Relaxed crystal structures

AuAl5Si4 (I4/mmm), relaxed in r2SCAN:
{"group": "I4/mmm", "cell": {"a": 3.869, "c": 20.991}, "sites": [["Au", "2a", 0, 0, 0], ["Al", "2b", 0, 0, 0.5], ["Al", "8g", 0, 0.5, 0.099], ["Si", "4e", 0, 0, 0.19], ["Si", "4e", 0, 0, 0.3073]]}

AuAl5Si4 (Cmcm), relaxed in r2SCAN:
{"group": "Cmcm", "cell": {"a": 3.847, "b": 48.505, "c": 3.997}, "sites": [["Si", "4c", 0, 0.0136, 0.25], ["Si", "4c", 0, 0.5418, 0.25], ["Si", "4c", 0, 0.4311, 0.25], ["Si", "4c", 0, 0.901, 0.25], ["Al", "4c", 0, 0.1322, 0.25], ["Al", "4c", 0, 0.3599, 0.25], ["Al", "4c", 0, 0.8194, 0.25], ["Al", "4c", 0, 0.6778, 0.25], ["Au", "4c", 0, 0.2154, 0.25], ["Al", "4c", 0, 0.7513, 0.25]]}

AuAl5Si4 (Cmcm), relaxed in r2SCAN:
{"group": "Cmcm", "cell": {"a": 3.926, "b": 47.169, "c": 4.024}, "sites": [["Si", "4c", 0, 0.0139, 0.25], ["Si", "4c", 0, 0.5422, 0.25], ["Si", "4c", 0, 0.4301, 0.25], ["Si", "4c", 0, 0.8994, 0.25], ["Al", "4c", 0, 0.1333, 0.25], ["Al", "4c", 0, 0.3612, 0.25], ["Au", "4c", 0, 0.6701, 0.25], ["Al", "4c", 0, 0.2067, 0.25], ["Al", "4c", 0, 0.2935, 0.25], ["Al", "4c", 0, 0.7527, 0.25]]}

AuAl5Si4 (P-4m2), relaxed in r2SCAN:
{"group": "P-4m2", "cell": {"a": 4.245, "c": 10.816}, "sites": [["Au", "1a", 0, 0, 0], ["Al", "2g", 0, 0.5, 0.1402], ["Al", "2g", 0, 0.5, 0.8696], ["Si", "2f", 0.5, 0.5, 0.2719], ["Si", "2g", 0, 0.5, 0.6191], ["Al", "1d", 0, 0, 0.5]]}

AuAl5Si4 (Pm), relaxed in r2SCAN:
{"group": "Pm", "cell": {"a": 5.712, "b": 3.859, "c": 17.423, "beta": 94.34}, "sites": [["Au", "1a", 0, 0, 0], ["Au", "1b", 0.4662, 0.5, 0.852], ["Al", "1a", 0.1816, 0, 0.1391], ["Al", "1a", 0.2174, 0, 0.8794], ["Al", "1a", 0.2219, 0, 0.3034], ["Al", "1a", 0.6846, 0, 0.1158], ["Al", "1a", 0.7314, 0, 0.2924], ["Al", "1a", 0.7465, 0, 0.867], ["Al", "1b", 0.3044, 0.5, 0.039], ["Al", "1b", 0.4559, 0.5, 0.2051], ["Al", "1b", 0.7126, 0.5, 0.984], ["Al", "1b", 0.9396, 0.5, 0.2143], ["Si", "1a", 0.5977, 0, 0.4238], ["Si", "1a", 0.6479, 0, 0.6354], ["Si", "1a", 0.8841, 0, 0.5293], ["Si", "1a", 0.9322, 0, 0.7412], ["Si", "1b", 0.1238, 0.5, 0.5251], ["Si", "1b", 0.1764, 0.5, 0.7404], ["Si", "1b", 0.342, 0.5, 0.4147], ["Si", "1b", 0.4065, 0.5, 0.6329]]}

AuAl5Si4 (Pmm2), relaxed in r2SCAN:
{"group": "Pmm2", "cell": {"a": 3.971, "b": 3.988, "c": 93.039}, "sites": [["Si", "1a", 0, 0, 0], ["Si", "1c", 0.5, 0, 0.0152], ["Si", "1d", 0.5, 0.5, 0.0294], ["Si", "1b", 0, 0.5, 0.0436], ["Si", "1a", 0, 0, 0.0579], ["Si", "1c", 0.5, 0, 0.0721], ["Si", "1d", 0.5, 0.5, 0.0864], ["Si", "1b", 0, 0.5, 0.1007], ["Si", "1a", 0, 0, 0.1149], ["Si", "1c", 0.5, 0, 0.1292], ["Si", "1d", 0.5, 0.5, 0.1434], ["Si", "1b", 0, 0.5, 0.1577], ["Si", "1a", 0, 0, 0.1719], ["Si", "1c", 0.5, 0, 0.1862], ["Si", "1d", 0.5, 0.5, 0.2004], ["Si", "1b", 0, 0.5, 0.2147], ["Si", "1a", 0, 0, 0.229], ["Si", "1c", 0.5, 0, 0.2433], ["Si", "1d", 0.5, 0.5, 0.2575], ["Si", "1b", 0, 0.5, 0.2718], ["Si", "1a", 0, 0, 0.286], ["Si", "1c", 0.5, 0, 0.3003], ["Si", "1d", 0.5, 0.5, 0.3145], ["Si", "1b", 0, 0.5, 0.3288], ["Si", "1a", 0, 0, 0.343], ["Si", "1c", 0.5, 0, 0.3573], ["Si", "1d", 0.5, 0.5, 0.3715], ["Si", "1b", 0, 0.5, 0.3858], ["Si", "1a", 0, 0, 0.4], ["Si", "1c", 0.5, 0, 0.4142], ["Si", "1d", 0.5, 0.5, 0.4284], ["Si", "1b", 0, 0.5, 0.4437], ["Al", "1a", 0, 0, 0.4605], ["Al", "1d", 0.5, 0.5, 0.4627], ["Au", "1c", 0.5, 0, 0.4788], ["Al", "1a", 0, 0, 0.4965], ["Al", "1d", 0.5, 0.5, 0.4965], ["Au", "1b", 0, 0.5, 0.5139], ["Al", "1a", 0, 0, 0.5315], ["Al", "1d", 0.5, 0.5, 0.5317], ["Au", "1c", 0.5, 0, 0.5491], ["Al", "1a", 0, 0, 0.5668], ["Al", "1d", 0.5, 0.5, 0.5666], ["Au", "1b", 0, 0.5, 0.5843], ["Al", "1a", 0, 0, 0.6018], ["Al", "1d", 0.5, 0.5, 0.602], ["Au", "1c", 0.5, 0, 0.6195], ["Al", "1a", 0, 0, 0.6371], ["Al", "1d", 0.5, 0.5, 0.6369], ["Au", "1b", 0, 0.5, 0.6546], ["Al", "1a", 0, 0, 0.6721], ["Al", "1d", 0.5, 0.5, 0.6722], ["Au", "1c", 0.5, 0, 0.6898], ["Al", "1a", 0, 0, 0.7072], ["Al", "1d", 0.5, 0.5, 0.7072], ["Au", "1b", 0, 0.5, 0.7249], ["Al", "1a", 0, 0, 0.7433], ["Al", "1d", 0.5, 0.5, 0.7433], ["Al", "1b", 0, 0.5, 0.7658], ["Al", "1c", 0.5, 0, 0.7645], ["Al", "1a", 0, 0, 0.7869], ["Al", "1d", 0.5, 0.5, 0.7869], ["Al", "1b", 0, 0.5, 0.8086], ["Al", "1c", 0.5, 0, 0.8084], ["Al", "1a", 0, 0, 0.8302], ["Al", "1d", 0.5, 0.5, 0.8301], ["Al", "1b", 0, 0.5, 0.8518], ["Al", "1c", 0.5, 0, 0.8517], ["Al", "1a", 0, 0, 0.8732], ["Al", "1d", 0.5, 0.5, 0.8732], ["Al", "1b", 0, 0.5, 0.8948], ["Al", "1c", 0.5, 0, 0.8948], ["Al", "1a", 0, 0, 0.9163], ["Al", "1d", 0.5, 0.5, 0.9165], ["Al", "1b", 0, 0.5, 0.938], ["Al", "1c", 0.5, 0, 0.9379], ["Al", "1a", 0, 0, 0.9592], ["Al", "1d", 0.5, 0.5, 0.9601], ["Al", "1b", 0, 0.5, 0.9824], ["Al", "1c", 0.5, 0, 0.9803]]}

AuAl5Si4 (P3), relaxed in r2SCAN:
{"group": "P3", "cell": {"a": 7.533, "c": 30.26}, "sites": [["Si", "1c", "2/3", "1/3", 0.002], ["Si", "3d", 0.1749, 0.3307, -0.0025], ["Si", "1a", 0, 0, 0.0283], ["Si", "3d", 0.4917, -0.0029, 0.0277], ["Si", "1a", 0, 0, 0.1059], ["Si", "3d", 0.4979, -0.0025, 0.1057], ["Si", "1b", "1/3", "2/3", 0.1339], ["Si", "3d", 0.8328, 0.6662, 0.1324], ["Si", "1b", "1/3", "2/3", 0.2115], ["Si", "3d", 0.8278, 0.6665, 0.2103], ["Si", "1c", "2/3", "1/3", 0.2372], ["Si", "3d", 0.1732, 0.3321, 0.2378], ["Si", "1c", "2/3", "1/3", 0.3149], ["Si", "3d", 0.1823, 0.3337, 0.3158], ["Si", "1a", 0, 0, 0.3437], ["Si", "3d", 0.4821, 0.0017, 0.3428], ["Al", "3d", 0.3626, 0.0019, 0.4202], ["Al", "1a", 0, 0, 0.4277], ["Au", "1b", "1/3", "2/3", 0.449], ["Au", "1c", "2/3", "1/3", 0.4505], ["Al", "3d", 0.6791, -0.0004, 0.4693], ["Al", "1a", 0, 0, 0.5276], ["Al", "1b", "1/3", "2/3", 0.5335], ["Al", "1c", "2/3", "1/3", 0.5346], ["Au", "3d", 0.6715, -0.0003, 0.5555], ["Al", "3d", 0.3338, -0.0006, 0.583], ["Al", "3d", 0.6662, -0.0047, 0.6412], ["Au", "3d", 0.3358, 0.0028, 0.6687], ["Al", "1a", 0, 0, 0.6895], ["Al", "1b", "1/3", "2/3", 0.6923], ["Al", "1c", "2/3", "1/3", 0.6889], ["Al", "1a", 0, 0, 0.7747], ["Al", "3d", 0.4198, 0.1362, 0.7599], ["Al", "3d", 0.5723, 0.8546, 0.7688], ["Al", "1b", "1/3", "2/3", 0.8445], ["Al", "3d", 0.7564, 0.8048, 0.8455], ["Al", "3d", 0.9017, 0.5211, 0.8419], ["Al", "1c", "2/3", "1/3", 0.9204], ["Al", "3d", 0.0968, 0.4723, 0.9209], ["Al", "3d", 0.2368, 0.1947, 0.921]]}

AuAl5Si4 (Pmma), relaxed in r2SCAN:
{"group": "Pmma", "cell": {"a": 4.079, "b": 3.933, "c": 24.211}, "sites": [["Si", "2e", 0.25, 0, 0.0268], ["Si", "2f", 0.25, 0.5, 0.0822], ["Si", "2f", 0.25, 0.5, 0.8642], ["Si", "2e", 0.25, 0, 0.8092], ["Al", "2e", 0.25, 0, 0.2471], ["Al", "2e", 0.25, 0, 0.6801], ["Al", "2f", 0.25, 0.5, 0.3227], ["Au", "2f", 0.25, 0.5, 0.6113], ["Al", "2e", 0.25, 0, 0.5375], ["Al", "2f", 0.25, 0.5, 0.4536]]}

AuAl5Si4 (Cmcm), relaxed in r2SCAN:
{"group": "Cmcm", "cell": {"a": 3.846, "b": 50.018, "c": 3.886}, "sites": [["Si", "4c", 0, 0.0135, 0.25], ["Si", "4c", 0, 0.5407, 0.25], ["Si", "4c", 0, 0.4324, 0.25], ["Si", "4c", 0, 0.9034, 0.25], ["Al", "4c", 0, 0.1308, 0.25], ["Al", "4c", 0, 0.3632, 0.25], ["Au", "4c", 0, 0.8278, 0.25], ["Al", "4c", 0, 0.2076, 0.25], ["Al", "4c", 0, 0.2918, 0.25], ["Al", "4c", 0, 0.7479, 0.25]]}

AuAl5Si4 (Cmcm), relaxed in r2SCAN:
{"group": "Cmcm", "cell": {"a": 4.023, "b": 95.131, "c": 3.96}, "sites": [["Au", "4c", 0, 0.1547, 0.25], ["Au", "4c", 0, 0.3109, 0.25], ["Al", "4c", 0, 0.2278, 0.25], ["Al", "4c", 0, 0.2707, 0.25], ["Al", "4c", 0, 0.6047, 0.25], ["Al", "4c", 0, 0.6382, 0.25], ["Al", "4c", 0, 0.6718, 0.25], ["Al", "4c", 0, 0.7073, 0.25], ["Al", "4c", 0, 0.7501, 0.25], ["Al", "4c", 0, 0.7931, 0.25], ["Al", "4c", 0, 0.8279, 0.25], ["Al", "4c", 0, 0.8625, 0.25], ["Si", "4c", 0, 0.0348, 0.25], ["Si", "4c", 0, 0.0905, 0.25], ["Si", "4c", 0, 0.3785, 0.25], ["Si", "4c", 0, 0.4373, 0.25], ["Si", "4c", 0, 0.493, 0.25], ["Si", "4c", 0, 0.5487, 0.25], ["Si", "4c", 0, 0.9234, 0.25], ["Si", "4c", 0, 0.9792, 0.25]]}

AuAl5Si4 (Amm2), relaxed in r2SCAN:
{"group": "Amm2", "cell": {"a": 3.98, "b": 4.005, "c": 187.162}, "sites": [["Si", "2a", 0, 0, 0], ["Al", "2b", 0.5, 0, 0.0085], ["Si", "2b", 0.5, 0, 0.5158], ["Si", "2a", 0, 0, 0.5228], ["Si", "2a", 0, 0, 0.0299], ["Si", "2b", 0.5, 0, 0.037], ["Si", "2b", 0.5, 0, 0.5441], ["Si", "2a", 0, 0, 0.5512], ["Si", "2a", 0, 0, 0.0582], ["Si", "2b", 0.5, 0, 0.0653], ["Si", "2b", 0.5, 0, 0.5724], ["Si", "2a", 0, 0, 0.5794], ["Si", "2a", 0, 0, 0.0865], ["Si", "2b", 0.5, 0, 0.0936], ["Si", "2b", 0.5, 0, 0.6006], ["Si", "2a", 0, 0, 0.6077], ["Si", "2a", 0, 0, 0.1148], ["Si", "2b", 0.5, 0, 0.1219], ["Si", "2b", 0.5, 0, 0.6289], ["Si", "2a", 0, 0, 0.636], ["Si", "2a", 0, 0, 0.1431], ["Si", "2b", 0.5, 0, 0.1502], ["Si", "2b", 0.5, 0, 0.6572], ["Si", "2a", 0, 0, 0.6643], ["Si", "2a", 0, 0, 0.1714], ["Si", "2b", 0.5, 0, 0.1784], ["Si", "2b", 0.5, 0, 0.6855], ["Si", "2a", 0, 0, 0.6926], ["Si", "2a", 0, 0, 0.1996], ["Si", "2b", 0.5, 0, 0.2067], ["Si", "2b", 0.5, 0, 0.7138], ["Si", "2a", 0, 0, 0.7209], ["Al", "2a", 0, 0, 0.2281], ["Si", "2b", 0.5, 0, 0.2366], ["Al", "2a", 0, 0, 0.2451], ["Al", "2b", 0.5, 0, 0.7448], ["Al", "2a", 0, 0, 0.2623], ["Al", "2b", 0.5, 0, 0.7623], ["Al", "2a", 0, 0, 0.2797], ["Al", "2b", 0.5, 0, 0.7796], ["Al", "2a", 0, 0, 0.297], ["Al", "2b", 0.5, 0, 0.7971], ["Al", "2a", 0, 0, 0.3146], ["Al", "2b", 0.5, 0, 0.8145], ["Al", "2a", 0, 0, 0.3318], ["Al", "2b", 0.5, 0, 0.8319], ["Al", "2a", 0, 0, 0.3494], ["Al", "2b", 0.5, 0, 0.8493], ["Al", "2a", 0, 0, 0.3666], ["Al", "2b", 0.5, 0, 0.8667], ["Al", "2a", 0, 0, 0.3845], ["Al", "2b", 0.5, 0, 0.8844], ["Au", "2a", 0, 0, 0.7535], ["Au", "2b", 0.5, 0, 0.271], ["Au", "2a", 0, 0, 0.7884], ["Au", "2b", 0.5, 0, 0.3058], ["Au", "2a", 0, 0, 0.8232], ["Au", "2b", 0.5, 0, 0.3406], ["Au", "2a", 0, 0, 0.858], ["Au", "2b", 0.5, 0, 0.3754], ["Al", "2a", 0, 0, 0.895], ["Al", "2b", 0.5, 0, 0.3956], ["Al", "2a", 0, 0, 0.4061], ["Al", "2b", 0.5, 0, 0.9061], ["Al", "2a", 0, 0, 0.9167], ["Al", "2b", 0.5, 0, 0.4168], ["Al", "2a", 0, 0, 0.4274], ["Al", "2b", 0.5, 0, 0.9274], ["Al", "2a", 0, 0, 0.938], ["Al", "2b", 0.5, 0, 0.4381], ["Al", "2a", 0, 0, 0.4487], ["Al", "2b", 0.5, 0, 0.9487], ["Al", "2a", 0, 0, 0.9593], ["Al", "2b", 0.5, 0, 0.4594], ["Al", "2a", 0, 0, 0.4699], ["Al", "2b", 0.5, 0, 0.97], ["Al", "2a", 0, 0, 0.9803], ["Al", "2b", 0.5, 0, 0.481], ["Al", "2a", 0, 0, 0.4914], ["Al", "2b", 0.5, 0, 0.9913]]}
